Relaxed structures: Fm-3m BaF2(111) on Pnma GaO2H(100)

4 cells of BaF2(111) on 5 of GaO2H(100), with [10-1] along [001]; the film is strained by +2.9% and −1.6% in the plane and −0.4% along its normal. The learned potential PET-MAD placed the film on the substrate, for up to three pairs of terminations. DFT then relaxed up to 6 Å on each side of the interface, with the rest of the substrate held and the rest of the film rigid, and the same atoms of each slab alone.

The strained slab of Fm-3m BaF2(111) alone (24 Ba and 48 F atoms), relaxed in r2SCAN+rVV10:
72
Lattice="0 4.4792 0 -14.8399 0 0 0 0 33.6" pbc="T T F"
F -10.548 0.327 7.137
F -3.13 0.327 7.141
F -14.26 2.568 7.138
F -6.839 2.567 7.138
Ba -8.064 0.325 7.946
Ba -0.644 0.323 7.947
Ba -11.774 2.567 7.947
Ba -4.354 2.564 7.947
F -12.987 0.324 8.842
F -5.57 0.324 8.844
F -9.278 2.564 8.842
F -1.858 2.563 8.843
F -8.083 0.325 10.581
F -0.662 0.325 10.581
F -11.792 2.566 10.58
F -4.372 2.566 10.58
Ba -13.005 0.324 11.48
Ba -5.586 0.324 11.48
Ba -9.295 2.563 11.48
Ba -1.876 2.563 11.48
F -10.504 0.325 12.368
F -3.084 0.325 12.368
F -14.214 2.564 12.368
F -6.794 2.564 12.368
F -13.021 0.327 14.152
F -5.601 0.327 14.152
F -9.311 2.566 14.152
F -1.891 2.566 14.152
Ba -10.525 0.326 15.03
Ba -3.105 0.326 15.03
Ba -14.235 2.566 15.03
Ba -6.815 2.566 15.03
F -8.03 0.325 15.907
F -0.61 0.325 15.907
F -11.74 2.564 15.907
F -4.32 2.564 15.907
F -10.548 0.327 17.691
F -3.128 0.327 17.691
F -14.257 2.566 17.691
F -6.838 2.566 17.691
Ba -8.052 0.326 18.569
Ba -0.632 0.326 18.569
Ba -11.762 2.566 18.569
Ba -4.342 2.566 18.569
F -12.977 0.325 19.446
F -5.557 0.325 19.446
F -9.267 2.564 19.446
F -1.847 2.564 19.446
F -8.074 0.327 21.23
F -0.654 0.327 21.23
F -11.784 2.566 21.23
F -4.364 2.566 21.23
Ba -12.998 0.326 22.119
Ba -5.578 0.326 22.119
Ba -9.288 2.565 22.119
Ba -1.868 2.565 22.119
F -10.496 0.326 23.019
F -3.076 0.326 23.019
F -14.206 2.565 23.019
F -6.786 2.565 23.019
F -13.011 0.322 24.758
F -5.591 0.322 24.758
F -9.301 2.561 24.758
F -1.881 2.561 24.758
Ba -10.519 0.319 25.654
Ba -3.099 0.319 25.654
Ba -14.229 2.558 25.654
Ba -6.809 2.558 25.654
F -8.028 0.321 26.463
F -0.608 0.321 26.463
F -11.738 2.561 26.463
F -4.318 2.561 26.463
